Relaxed surfaces of Sr2Bi2Se5 (Pnma)

Miller indices refer to the conventional cell with roughly a = 21.0 Å, b = 4.3 Å, c = 11.6 Å. A slab's termination, or an adsorbate's site, needn't be the most stable one. Unless it was free, the lattice is the bulk crystal's, which may come from another functional.

A (100) slab (8 Bi, 20 Se and 8 Sr atoms), relaxed in r2SCAN+rVV10:
36
Lattice="4.2583 0 0 0 11.2543 0 0 0 37.0409" pbc="T T F"
Se 3.194 5.599 7.548
Sr 1.065 7.383 8.654
Se 1.065 2.324 8.789
Bi 3.194 3.932 9.606
Se 3.194 9.31 9.962
Sr 1.065 0.112 10.983
Se 1.065 5.97 11.321
Bi 3.194 7.722 12.275
Se 3.194 1.819 12.495
Se 1.065 9.502 13.484
Bi 1.065 3.557 13.644
Se 3.194 5.29 14.703
Sr 3.194 0.016 15.075
Se 1.065 2.088 15.934
Bi 1.065 7.132 15.996
Se 3.194 8.789 16.881
Sr 3.194 3.635 17.694
Se 1.065 5.873 18.307
Se 3.194 0.246 18.734
Sr 1.065 9.262 19.347
Se 1.065 3.162 20.16
Bi 3.194 1.504 21.045
Se 3.194 7.716 21.107
Sr 1.065 5.643 21.966
Se 1.065 10.917 22.338
Bi 3.194 9.184 23.397
Se 3.194 3.875 23.557
Se 1.065 7.446 24.546
Bi 1.065 2.095 24.766
Se 3.194 0.343 25.72
Sr 3.194 5.74 26.058
Se 1.065 3.683 27.079
Bi 1.065 9.559 27.435
Se 3.194 7.951 28.252
Sr 3.194 1.756 28.387
Se 1.065 11.226 29.492
